Relaxed structures from a DFT study of interstitial N at the Σ5 (210)[001] symmetric tilt grain boundary in CsCl-type RuAl

They can include metastable forms and reference structures, such as a clean host or a free molecule. Learned potentials proposed many of the starting structures, and made any amorphous part.

A periodic cell (Al102NRu102), relaxed in r2SCAN with the first 36 atoms held:
205
Lattice="8.9491 0 0 0 13.3405 0 0 0 23.1187" pbc="T T T"
Al 1.492 8.792 0.239
Al 4.475 8.792 0.239
Al 7.458 8.792 0.239
Ru 0 10.866 0.193
Ru 2.983 10.866 0.193
Ru 5.966 10.866 0.193
Al 1.492 2.019 0.323
Al 4.475 2.019 0.323
Al 7.458 2.019 0.323
Ru 0 4.009 0.529
Ru 2.983 4.009 0.529
Ru 5.966 4.009 0.529
Al 1.492 5.805 1.626
Al 4.475 5.805 1.626
Al 7.458 5.805 1.626
Al 1.492 12.457 1.63
Al 4.475 12.457 1.63
Al 7.458 12.457 1.63
Ru 0 7.885 1.984
Ru 2.983 7.885 1.984
Ru 5.966 7.885 1.984
Al 1.492 3.628 21.249
Al 4.475 3.628 21.249
Al 7.458 3.628 21.249
Ru 0 8.159 21.508
Ru 2.983 8.159 21.508
Ru 5.966 8.159 21.508
Ru 0 1.497 21.608
Ru 2.983 1.497 21.608
Ru 5.966 1.497 21.608
Al 1.492 12.789 22.153
Al 4.475 12.789 22.153
Al 7.458 12.789 22.153
Ru 1.492 6.187 22.344
Ru 4.475 6.187 22.344
Ru 7.458 6.187 22.344
Ru 0 1.164 2.053
Ru 2.983 1.164 2.054
Ru 5.966 1.165 2.054
Al 1.492 3.213 2.714
Al 4.475 3.214 2.714
Al 7.458 3.213 2.715
Al 1.498 9.866 2.718
Al 4.468 9.866 2.719
Al 7.458 9.863 2.724
Ru 0.003 11.793 3.449
Ru 5.964 11.793 3.449
Ru 0.001 5.157 3.461
Ru 2.984 5.159 3.459
Ru 5.966 5.157 3.461
Ru 2.983 11.797 3.455
Al 1.495 7.191 4.05
Al 4.472 7.191 4.05
Al 7.458 7.186 4.035
Al 1.488 0.477 4.106
Al 4.479 0.477 4.107
Al 7.458 0.476 4.105
Ru 0.001 2.471 4.705
Ru 2.983 2.473 4.703
Ru 5.965 2.471 4.706
Ru 0.015 9.165 4.695
Ru 2.984 9.16 4.706
Ru 5.953 9.165 4.695
Al 1.499 4.436 5.441
Al 4.468 4.436 5.441
Al 7.458 4.439 5.44
Al 1.508 11.107 5.498
Al 4.459 11.107 5.498
Al 7.458 11.111 5.465
Ru 0.012 6.48 6.042
Ru 2.983 6.492 6.044
Ru 5.954 6.48 6.043
Ru 0.001 13.101 6.099
Ru 2.983 13.125 6.089
Ru 5.966 13.101 6.099
Al 7.458 8.407 6.511
Al 1.49 1.799 6.698
Al 4.476 1.799 6.698
Al 7.458 1.798 6.699
Al 1.504 8.482 6.677
Al 4.462 8.482 6.677
Ru 0.001 3.778 7.43
Ru 2.983 3.778 7.435
Ru 5.964 3.778 7.43
Ru 0.004 10.411 7.518
Ru 5.963 10.411 7.519
Ru 2.982 10.395 7.561
Al 7.457 5.779 7.946
Al 1.498 5.803 7.958
Al 4.468 5.803 7.958
Al 1.496 12.479 8.064
Al 4.469 12.479 8.064
Al 7.458 12.503 8.078
N 7.458 9.161 8.251
Ru 0.002 1.166 8.735
Ru 2.983 1.166 8.734
Ru 5.964 1.166 8.736
Ru 0.013 7.768 8.818
Ru 2.982 7.781 8.807
Ru 5.951 7.768 8.817
Al 1.489 3.084 9.464
Al 4.477 3.085 9.464
Al 7.457 3.089 9.46
Al 1.512 9.721 9.738
Al 4.454 9.721 9.738
Ru 0.007 5.19 9.935
Ru 2.983 5.175 9.943
Ru 5.96 5.19 9.935
Al 7.457 9.688 10.045
Ru 5.967 11.836 10.076
Ru 8.948 11.836 10.077
Ru 2.983 11.852 10.075
Al 1.49 0.561 10.606
Al 4.476 0.561 10.606
Al 7.458 0.564 10.601
Ru 1.524 7.15 10.803
Ru 4.439 7.15 10.802
Ru 7.457 7.11 10.857
Ru -0.001 2.487 11.758
Ru 2.982 2.492 11.76
Ru 5.966 2.487 11.758
Al 1.485 4.562 11.799
Al 4.481 4.562 11.799
Al 7.458 4.56 11.794
Al 1.496 11.361 11.918
Al 4.47 11.361 11.918
Al 7.457 11.409 11.954
Ru 0.013 9.386 12.144
Ru 2.983 9.364 12.118
Ru 5.953 9.386 12.144
Al 1.492 0.904 13.203
Al 4.473 0.904 13.203
Al 7.457 0.896 13.203
Al 1.487 7.559 13.201
Al 4.479 7.559 13.201
Al 7.458 7.573 13.214
Ru 2.983 5.481 13.536
Ru 5.971 5.478 13.548
Ru 8.944 5.478 13.548
Ru 2.983 12.199 13.648
Ru 0.01 12.199 13.663
Ru 5.955 12.199 13.663
Al 1.491 3.501 14.296
Al 4.476 3.501 14.296
Al 7.458 3.497 14.297
Al 1.497 10.138 14.302
Al 4.469 10.138 14.302
Al 7.458 10.14 14.302
Ru 0 1.564 15.036
Ru 2.982 1.566 15.035
Ru 5.965 1.563 15.036
Ru 0.002 8.19 15.049
Ru 2.983 8.186 15.042
Ru 5.965 8.19 15.049
Al 1.492 6.15 15.621
Al 4.474 6.15 15.621
Al 7.458 6.152 15.625
Al 1.496 12.871 15.684
Al 4.47 12.871 15.684
Al 7.457 12.869 15.681
Ru 0.001 4.184 16.285
Ru 2.983 4.184 16.284
Ru 5.966 4.184 16.285
Ru 0.001 10.865 16.288
Ru 2.983 10.865 16.286
Ru 5.966 10.865 16.288
Al 1.494 8.892 17.024
Al 4.473 8.892 17.024
Al 7.458 8.892 17.026
Al 1.491 2.243 17.091
Al 4.475 2.243 17.091
Al 7.458 2.243 17.09
Ru 0.001 6.841 17.62
Ru 2.983 6.841 17.618
Ru 5.966 6.841 17.62
Ru -0.001 0.219 17.653
Ru 2.983 0.22 17.655
Ru 5.966 0.219 17.653
Al 1.493 4.852 18.265
Al 4.475 4.852 18.265
Al 7.458 4.852 18.265
Al 1.492 11.531 18.272
Al 4.474 11.531 18.272
Al 7.458 11.53 18.272
Ru 0.001 9.549 19.01
Ru 2.983 9.55 19.009
Ru 5.966 9.549 19.009
Ru 2.983 2.95 19.117
Ru 0.001 2.95 19.117
Ru 5.967 2.95 19.117
Al 1.493 7.521 19.531
Al 4.474 7.521 19.531
Al 7.458 7.521 19.531
Al 1.491 0.866 19.605
Al 4.475 0.867 19.605
Al 7.458 0.866 19.605
Ru 0 12.176 20.291
Ru 2.983 12.176 20.291
Ru 5.966 12.176 20.29
Ru 0 5.554 20.366
Ru 2.983 5.555 20.366
Ru 5.966 5.554 20.366
Al 1.492 10.259 21.028
Al 4.475 10.259 21.028
Al 7.458 10.259 21.028

A periodic cell (Al102NRu102), relaxed in r2SCAN with the first 36 atoms held:
205
Lattice="8.9491 0 0 0 13.3405 0 0 0 23.1187" pbc="T T T"
Al 1.492 8.792 0.239
Al 4.475 8.792 0.239
Al 7.458 8.792 0.239
Ru 0 10.866 0.193
Ru 2.983 10.866 0.193
Ru 5.966 10.866 0.193
Al 1.492 2.019 0.323
Al 4.475 2.019 0.323
Al 7.458 2.019 0.323
Ru 0 4.009 0.529
Ru 2.983 4.009 0.529
Ru 5.966 4.009 0.529
Al 1.492 5.805 1.626
Al 4.475 5.805 1.626
Al 7.458 5.805 1.626
Al 1.492 12.457 1.63
Al 4.475 12.457 1.63
Al 7.458 12.457 1.63
Ru 0 7.885 1.984
Ru 2.983 7.885 1.984
Ru 5.966 7.885 1.984
Al 1.492 3.628 21.249
Al 4.475 3.628 21.249
Al 7.458 3.628 21.249
Ru 0 8.159 21.508
Ru 2.983 8.159 21.508
Ru 5.966 8.159 21.508
Ru 0 1.497 21.608
Ru 2.983 1.497 21.608
Ru 5.966 1.497 21.608
Al 1.492 12.789 22.153
Al 4.475 12.789 22.153
Al 7.458 12.789 22.153
Ru 1.492 6.187 22.344
Ru 4.475 6.187 22.344
Ru 7.458 6.187 22.344
Ru 0 1.161 2.047
Ru 2.983 1.164 2.049
Ru 5.966 1.164 2.05
Al 1.493 3.213 2.71
Al 4.475 3.215 2.711
Al 7.457 3.214 2.71
Al 1.492 9.857 2.738
Al 4.475 9.856 2.74
Al 7.458 9.857 2.738
Ru 0.001 5.156 3.456
Ru 2.983 5.162 3.46
Ru 5.967 5.162 3.46
Ru 0 11.791 3.458
Ru 2.983 11.792 3.456
Ru 5.967 11.792 3.455
Al 1.496 7.199 4.049
Al 7.454 7.199 4.05
Al 1.491 0.484 4.091
Al 4.475 0.483 4.093
Al 7.458 0.484 4.091
Al 4.475 7.198 4.054
Ru 0 2.479 4.696
Ru 2.983 2.478 4.698
Ru 5.967 2.478 4.699
Ru 0.001 9.161 4.724
Ru 2.983 9.161 4.722
Ru 5.968 9.161 4.722
Al 1.493 4.444 5.44
Al 4.475 4.449 5.436
Al 7.457 4.444 5.439
Al 1.494 11.103 5.51
Al 4.475 11.108 5.498
Al 7.456 11.103 5.51
Ru 0.001 6.491 6.022
Ru 2.983 6.496 6.044
Ru 5.966 6.495 6.044
Ru 0 13.122 6.073
Ru 2.982 13.124 6.073
Ru 5.968 13.124 6.074
Al 1.488 1.804 6.693
Al 4.475 1.801 6.692
Al 7.462 1.804 6.693
Al 1.489 8.482 6.704
Al 4.475 8.474 6.704
Al 7.46 8.481 6.704
Ru 0 3.773 7.421
Ru 2.986 3.778 7.42
Ru 5.963 3.778 7.42
Ru 0 10.4 7.534
Ru 3.003 10.395 7.52
Ru 5.947 10.395 7.521
Al 1.49 5.796 7.945
Al 4.474 5.807 7.948
Al 7.46 5.796 7.944
Al 1.494 12.459 8.037
Al 4.475 12.475 8.036
Al 7.457 12.459 8.037
Ru 0 1.135 8.723
Ru 2.978 1.152 8.718
Ru 5.972 1.152 8.717
Ru 0 7.717 8.764
Ru 3.004 7.773 8.822
Ru 5.945 7.773 8.822
Al 4.475 3.048 9.447
Al 1.472 3.066 9.447
Al 7.477 3.065 9.447
Al 1.53 9.76 9.576
Al 7.42 9.759 9.575
Al 4.475 9.714 9.695
Ru 0 5.146 9.937
Ru 2.993 5.136 9.915
Ru 5.957 5.136 9.914
Ru 0 11.825 10.073
Ru 2.985 11.839 10.05
Ru 5.965 11.839 10.05
Al 1.495 0.543 10.597
Al 4.475 0.547 10.589
Al 7.455 0.543 10.597
N 8.947 8.184 10.642
Ru 4.474 7.096 10.798
Ru 1.627 7.092 10.888
Ru 7.319 7.091 10.89
Ru 0 2.462 11.748
Ru 2.979 2.463 11.742
Ru 5.969 2.462 11.742
Al 1.484 4.536 11.787
Al 4.476 4.523 11.786
Al 7.465 4.536 11.787
Al 1.503 11.327 11.897
Al 7.446 11.327 11.897
Al 4.475 11.36 11.894
Ru 3.014 9.374 12.122
Ru 5.934 9.374 12.121
Ru -0.001 9.348 12.182
Al 1.484 0.887 13.196
Al 4.474 0.898 13.191
Al 7.464 0.888 13.196
Al 4.475 7.56 13.196
Al 1.535 7.553 13.273
Al 7.414 7.554 13.274
Ru 0 5.476 13.548
Ru 2.979 5.479 13.517
Ru 5.971 5.479 13.518
Ru 0 12.168 13.63
Ru 2.982 12.196 13.627
Ru 5.966 12.196 13.627
Al 1.495 3.494 14.295
Al 4.475 3.496 14.299
Al 7.455 3.494 14.295
Al 1.524 10.147 14.312
Al 4.475 10.149 14.29
Al 7.425 10.147 14.312
Ru -0.001 1.557 15.028
Ru 2.981 1.556 15.025
Ru 5.967 1.557 15.025
Ru 0 8.203 15.052
Ru 3.003 8.191 15.068
Ru 5.947 8.191 15.068
Al 1.49 6.148 15.631
Al 4.475 6.134 15.614
Al 7.46 6.148 15.632
Al 1.49 12.862 15.667
Al 4.474 12.866 15.665
Al 7.459 12.862 15.667
Ru 0.001 4.18 16.281
Ru 2.983 4.182 16.279
Ru 5.967 4.182 16.279
Ru 0 10.867 16.285
Ru 2.988 10.869 16.289
Ru 5.961 10.869 16.289
Al 1.491 8.897 17.031
Al 4.475 8.902 17.047
Al 7.459 8.897 17.031
Al 1.493 2.241 17.085
Al 4.475 2.24 17.083
Al 7.457 2.241 17.085
Ru 0 0.221 17.644
Ru 2.983 0.219 17.645
Ru 5.966 0.219 17.645
Ru 0.001 6.845 17.62
Ru 2.986 6.842 17.619
Ru 5.964 6.842 17.619
Al 1.491 4.852 18.261
Al 4.475 4.852 18.261
Al 7.459 4.852 18.261
Al 1.489 11.533 18.27
Al 4.475 11.534 18.276
Al 7.461 11.533 18.269
Ru 0 9.55 19.014
Ru 2.98 9.552 19.015
Ru 5.97 9.552 19.015
Ru 2.985 2.949 19.114
Ru 5.965 2.95 19.114
Ru 0.001 2.95 19.114
Al 1.493 7.52 19.531
Al 4.475 7.522 19.532
Al 7.456 7.52 19.531
Al 1.491 0.867 19.601
Al 4.475 0.866 19.601
Al 7.458 0.867 19.601
Ru 0 12.179 20.289
Ru 2.983 12.179 20.289
Ru 5.967 12.179 20.289
Ru 0.001 5.553 20.365
Ru 2.984 5.553 20.365
Ru 5.966 5.553 20.365
Al 1.491 10.262 21.032
Al 4.475 10.262 21.03
Al 7.459 10.262 21.032

A periodic cell (Al102NRu102), relaxed in r2SCAN with the first 36 atoms held:
205
Lattice="8.9491 0 0 0 13.3405 0 0 0 23.1187" pbc="T T T"
Al 1.492 8.792 0.239
Al 4.475 8.792 0.239
Al 7.458 8.792 0.239
Ru 0 10.866 0.193
Ru 2.983 10.866 0.193
Ru 5.966 10.866 0.193
Al 1.492 2.019 0.323
Al 4.475 2.019 0.323
Al 7.458 2.019 0.323
Ru 0 4.009 0.529
Ru 2.983 4.009 0.529
Ru 5.966 4.009 0.529
Al 1.492 5.805 1.626
Al 4.475 5.805 1.626
Al 7.458 5.805 1.626
Al 1.492 12.457 1.63
Al 4.475 12.457 1.63
Al 7.458 12.457 1.63
Ru 0 7.885 1.984
Ru 2.983 7.885 1.984
Ru 5.966 7.885 1.984
Al 1.492 3.628 21.249
Al 4.475 3.628 21.249
Al 7.458 3.628 21.249
Ru 0 8.159 21.508
Ru 2.983 8.159 21.508
Ru 5.966 8.159 21.508
Ru 0 1.497 21.608
Ru 2.983 1.497 21.608
Ru 5.966 1.497 21.608
Al 1.492 12.789 22.153
Al 4.475 12.789 22.153
Al 7.458 12.789 22.153
Ru 1.492 6.187 22.344
Ru 4.475 6.187 22.344
Ru 7.458 6.187 22.344
Ru 2.983 1.169 2.05
Ru 5.966 1.168 2.05
Ru 0 1.169 2.051
Al 1.491 3.222 2.712
Al 4.475 3.225 2.704
Al 7.459 3.222 2.712
Al 1.492 9.864 2.733
Al 4.475 9.863 2.735
Al 7.458 9.864 2.734
Ru 0 5.171 3.466
Ru 2.983 5.171 3.465
Ru 5.967 5.171 3.465
Ru 0 11.802 3.465
Ru 2.983 11.8 3.462
Ru 5.967 11.8 3.462
Al 1.493 0.498 4.092
Al 4.475 0.495 4.089
Al 7.457 0.498 4.091
Al 1.492 7.206 4.056
Al 4.475 7.207 4.057
Al 7.458 7.206 4.056
Ru 0 2.494 4.7
Ru 2.991 2.498 4.696
Ru 5.959 2.498 4.696
Ru 0 9.175 4.718
Ru 2.983 9.176 4.72
Ru 5.966 9.175 4.721
Al 1.491 4.463 5.45
Al 4.475 4.47 5.448
Al 7.458 4.463 5.45
Al 1.492 11.114 5.521
Al 4.475 11.114 5.519
Al 7.458 11.115 5.52
Ru 2.981 6.514 6.049
Ru 5.968 6.514 6.049
Ru 0 6.511 6.051
Ru 0 13.139 6.075
Ru 2.989 13.138 6.072
Ru 5.961 13.138 6.072
Al 1.52 1.835 6.668
Al 4.475 1.828 6.701
Al 7.43 1.835 6.668
Al 1.493 8.503 6.697
Al 4.475 8.501 6.7
Al 7.456 8.503 6.697
Ru 0 3.785 7.444
Ru 2.987 3.811 7.438
Ru 5.962 3.811 7.438
Ru 0 10.399 7.552
Ru 2.988 10.407 7.554
Ru 5.961 10.408 7.553
Al 1.49 5.831 7.963
Al 4.475 5.845 7.96
Al 7.459 5.83 7.963
Al 1.508 12.481 8.026
Al 4.475 12.493 8.048
Al 7.442 12.481 8.026
Ru 0 1.188 8.645
Ru 2.974 1.184 8.725
Ru 5.976 1.184 8.724
Ru 0 7.799 8.796
Ru 2.981 7.807 8.807
Ru 5.968 7.807 8.808
Al 1.496 3.107 9.473
Al 4.475 3.095 9.465
Al 7.453 3.107 9.473
Al 1.484 9.742 9.672
Al 4.475 9.739 9.692
Al 7.465 9.742 9.672
Ru 0.001 5.194 9.942
Ru 2.991 5.2 9.938
Ru 5.96 5.2 9.938
Ru 0 11.878 10.004
Ru 2.971 11.863 10.068
Ru 5.979 11.863 10.068
Al 1.479 0.585 10.575
Al 4.475 0.567 10.589
Al 7.471 0.585 10.575
Ru 1.475 7.176 10.783
Ru 4.473 7.17 10.782
Ru 7.474 7.175 10.784
Ru 2.963 2.48 11.764
Ru 5.985 2.48 11.766
Al 1.525 4.622 11.798
Al 4.475 4.559 11.801
Al 7.425 4.622 11.799
N 0 0.156 11.85
Al 1.47 11.324 11.9
Al 4.474 11.338 11.893
Al 7.479 11.325 11.9
Ru 0 2.67 11.997
Ru -0.001 9.345 12.09
Ru 2.978 9.339 12.087
Ru 5.971 9.339 12.088
Al 1.473 0.842 13.18
Al 7.476 0.842 13.18
Al 4.473 0.872 13.189
Al 1.493 7.535 13.191
Al 4.475 7.546 13.186
Al 7.456 7.534 13.191
Ru 0 5.463 13.546
Ru 2.997 5.467 13.566
Ru 5.953 5.466 13.566
Ru 2.977 12.162 13.628
Ru 5.972 12.162 13.627
Ru 0 12.152 13.714
Al 1.489 3.461 14.247
Al 7.461 3.46 14.246
Al 4.474 3.461 14.288
Al 1.493 10.112 14.295
Al 4.475 10.116 14.277
Al 7.456 10.112 14.295
Ru -0.001 1.534 15.037
Ru 2.976 1.53 15.019
Ru 5.972 1.53 15.018
Ru 0 8.165 15.033
Ru 2.984 8.169 15.032
Ru 5.966 8.169 15.032
Al 1.487 6.13 15.618
Al 4.475 6.136 15.632
Al 7.463 6.13 15.618
Al 1.501 12.84 15.688
Al 4.475 12.847 15.667
Al 7.447 12.84 15.688
Ru 0 4.151 16.271
Ru 2.978 4.16 16.27
Ru 5.972 4.16 16.27
Ru 0.001 10.832 16.289
Ru 2.986 10.842 16.276
Ru 5.963 10.842 16.276
Al 1.494 8.868 17.017
Al 4.475 8.872 17.018
Al 7.456 8.869 17.017
Al 1.498 2.222 17.088
Al 4.475 2.222 17.071
Al 7.45 2.221 17.088
Ru 0 0.202 17.647
Ru 0 6.82 17.616
Ru 2.982 6.824 17.616
Ru 5.969 6.824 17.616
Ru 2.986 0.202 17.65
Ru 5.962 0.202 17.65
Al 1.492 4.833 18.256
Al 4.476 4.834 18.252
Al 7.458 4.833 18.256
Al 1.495 11.516 18.27
Al 4.475 11.513 18.267
Al 7.455 11.516 18.269
Ru 0 9.534 19.011
Ru 2.981 9.537 19.005
Ru 5.969 9.537 19.005
Ru 0.001 2.938 19.113
Ru 2.986 2.939 19.112
Ru 5.964 2.938 19.112
Al 1.493 7.51 19.529
Al 4.475 7.512 19.528
Al 7.457 7.51 19.529
Al 1.491 0.857 19.603
Al 4.474 0.857 19.604
Al 7.458 0.857 19.603
Ru 0 12.168 20.289
Ru 2.984 12.169 20.289
Ru 5.966 12.17 20.289
Ru 2.983 5.548 20.364
Ru 5.967 5.548 20.364
Ru 0 5.551 20.362
Al 1.494 10.257 21.027
Al 4.475 10.255 21.023
Al 7.456 10.257 21.027

A periodic cell (Al102NRu102), relaxed in r2SCAN with the first 36 atoms held:
205
Lattice="8.9491 0 0 0 13.3405 0 0 0 23.1187" pbc="T T T"
Al 1.492 8.792 0.239
Al 4.475 8.792 0.239
Al 7.458 8.792 0.239
Ru 0 10.866 0.193
Ru 2.983 10.866 0.193
Ru 5.966 10.866 0.193
Al 1.492 2.019 0.323
Al 4.475 2.019 0.323
Al 7.458 2.019 0.323
Ru 0 4.009 0.529
Ru 2.983 4.009 0.529
Ru 5.966 4.009 0.529
Al 1.492 5.805 1.626
Al 4.475 5.805 1.626
Al 7.458 5.805 1.626
Al 1.492 12.457 1.63
Al 4.475 12.457 1.63
Al 7.458 12.457 1.63
Ru 0 7.885 1.984
Ru 2.983 7.885 1.984
Ru 5.966 7.885 1.984
Al 1.492 3.628 21.249
Al 4.475 3.628 21.249
Al 7.458 3.628 21.249
Ru 0 8.159 21.508
Ru 2.983 8.159 21.508
Ru 5.966 8.159 21.508
Ru 0 1.497 21.608
Ru 2.983 1.497 21.608
Ru 5.966 1.497 21.608
Al 1.492 12.789 22.153
Al 4.475 12.789 22.153
Al 7.458 12.789 22.153
Ru 1.492 6.187 22.344
Ru 4.475 6.187 22.344
Ru 7.458 6.187 22.344
Ru 0 1.164 2.049
Ru 2.983 1.163 2.049
Ru 5.967 1.163 2.049
Al 1.491 3.215 2.713
Al 4.475 3.215 2.711
Al 7.459 3.215 2.712
Al 1.491 9.853 2.742
Al 4.475 9.852 2.746
Al 7.459 9.854 2.742
Ru 0.001 5.163 3.465
Ru 2.984 5.16 3.464
Ru 5.966 5.16 3.464
Ru 0.001 11.787 3.459
Ru 2.983 11.788 3.458
Ru 5.967 11.788 3.458
Al 1.491 0.485 4.088
Al 4.475 0.484 4.09
Al 7.459 0.485 4.088
Al 1.49 7.193 4.058
Al 4.475 7.194 4.06
Al 7.46 7.193 4.058
Ru 0.001 2.48 4.702
Ru 2.985 2.48 4.701
Ru 5.966 2.479 4.7
Ru 0 9.155 4.73
Ru 2.979 9.156 4.729
Ru 5.971 9.156 4.729
Al 1.491 4.447 5.447
Al 4.475 4.447 5.447
Al 7.459 4.447 5.447
Al 1.491 11.094 5.517
Al 4.475 11.095 5.511
Al 7.459 11.094 5.517
Ru 2.978 6.493 6.05
Ru 5.971 6.494 6.05
Ru 0 6.491 6.055
Ru 0.001 13.117 6.067
Ru 2.981 13.119 6.066
Ru 5.969 13.119 6.066
Al 1.492 1.801 6.69
Al 4.475 1.801 6.693
Al 7.458 1.801 6.69
Al 1.479 8.478 6.727
Al 4.475 8.477 6.701
Al 7.47 8.477 6.727
Ru 0 3.773 7.431
Ru 2.98 3.777 7.434
Ru 5.97 3.777 7.434
Ru 0 10.384 7.545
Ru 2.99 10.384 7.544
Ru 5.96 10.385 7.543
Al 4.475 5.796 7.943
Al 1.482 5.811 7.971
Al 7.467 5.811 7.972
Al 1.486 12.451 8.029
Al 4.476 12.467 8.018
Al 7.463 12.451 8.03
Ru 0.001 1.125 8.704
Ru 2.978 1.131 8.708
Ru 5.972 1.131 8.708
Ru 3.004 7.752 8.791
Ru 5.946 7.752 8.792
Ru 0 7.753 8.866
Al 1.483 3.038 9.444
Al 4.475 3.024 9.44
Al 7.467 3.039 9.444
Al 1.519 9.69 9.655
Al 4.476 9.676 9.7
Al 7.431 9.69 9.654
Ru 0.001 5.131 9.945
Ru 2.991 5.132 9.923
Ru 5.959 5.133 9.924
Ru 2.991 11.814 10.027
Ru 5.959 11.814 10.028
Ru 0.001 11.796 10.064
Al 1.488 0.506 10.579
Al 4.475 0.517 10.578
Al 7.462 0.505 10.579
Ru 1.657 7.064 10.841
Ru 4.473 7.078 10.781
Ru 7.293 7.062 10.842
Ru 0 2.399 11.694
Ru 2.984 2.416 11.699
Ru 5.965 2.416 11.699
Al 1.496 4.454 11.794
Al 4.475 4.49 11.79
Al 7.455 4.453 11.794
N 0.001 7.272 11.924
Al 1.523 11.326 11.881
Al 4.475 11.347 11.884
Al 7.427 11.325 11.881
Ru 0 9.328 12.026
Ru 3.002 9.365 12.115
Ru 5.947 9.365 12.116
Al 1.494 0.891 13.185
Al 4.475 0.895 13.188
Al 7.453 0.891 13.185
Al 1.56 7.583 13.236
Al 4.475 7.558 13.182
Al 7.39 7.584 13.237
Ru 0 5.53 13.532
Ru 2.978 5.473 13.511
Ru 5.972 5.474 13.51
Ru 0 12.179 13.591
Ru 2.984 12.19 13.62
Ru 5.965 12.19 13.62
Al 1.483 3.504 14.32
Al 4.475 3.5 14.315
Al 7.467 3.504 14.319
Al 1.504 10.148 14.286
Al 4.474 10.146 14.28
Al 7.445 10.148 14.287
Ru -0.001 1.548 15.018
Ru 2.981 1.558 15.024
Ru 5.967 1.557 15.024
Ru 0 8.204 15.043
Ru 2.998 8.197 15.055
Ru 5.951 8.197 15.055
Al 4.475 6.144 15.61
Al 1.5 6.155 15.619
Al 7.45 6.155 15.619
Al 1.491 12.86 15.655
Al 4.475 12.865 15.66
Al 7.458 12.86 15.655
Ru 0 4.193 16.272
Ru 2.983 4.187 16.283
Ru 5.967 4.187 16.283
Ru 0 10.868 16.263
Ru 2.986 10.868 16.277
Ru 5.963 10.868 16.277
Al 1.493 8.9 17.025
Al 4.475 8.9 17.036
Al 7.456 8.9 17.025
Al 1.488 2.244 17.079
Al 4.474 2.242 17.083
Al 7.462 2.244 17.079
Ru 0 0.22 17.64
Ru 2.981 0.219 17.64
Ru 5.967 0.22 17.64
Ru 0 6.847 17.607
Ru 2.985 6.844 17.615
Ru 5.965 6.844 17.615
Al 1.491 4.856 18.262
Al 4.475 4.854 18.264
Al 7.459 4.856 18.262
Al 1.489 11.533 18.262
Al 4.475 11.535 18.267
Al 7.46 11.533 18.262
Ru 0 9.552 19.005
Ru 2.982 9.554 19.01
Ru 5.968 9.554 19.01
Ru 2.982 2.949 19.112
Ru 5.968 2.949 19.112
Ru 0.001 2.95 19.11
Al 1.491 7.523 19.526
Al 4.475 7.524 19.53
Al 7.459 7.523 19.526
Al 1.491 0.866 19.598
Al 4.475 0.867 19.597
Al 7.458 0.867 19.598
Ru 0 12.178 20.286
Ru 2.983 12.179 20.286
Ru 5.967 12.179 20.286
Ru 0.001 5.556 20.363
Ru 2.983 5.555 20.364
Ru 5.967 5.556 20.364
Al 1.491 10.261 21.027
Al 4.475 10.261 21.028
Al 7.459 10.261 21.028
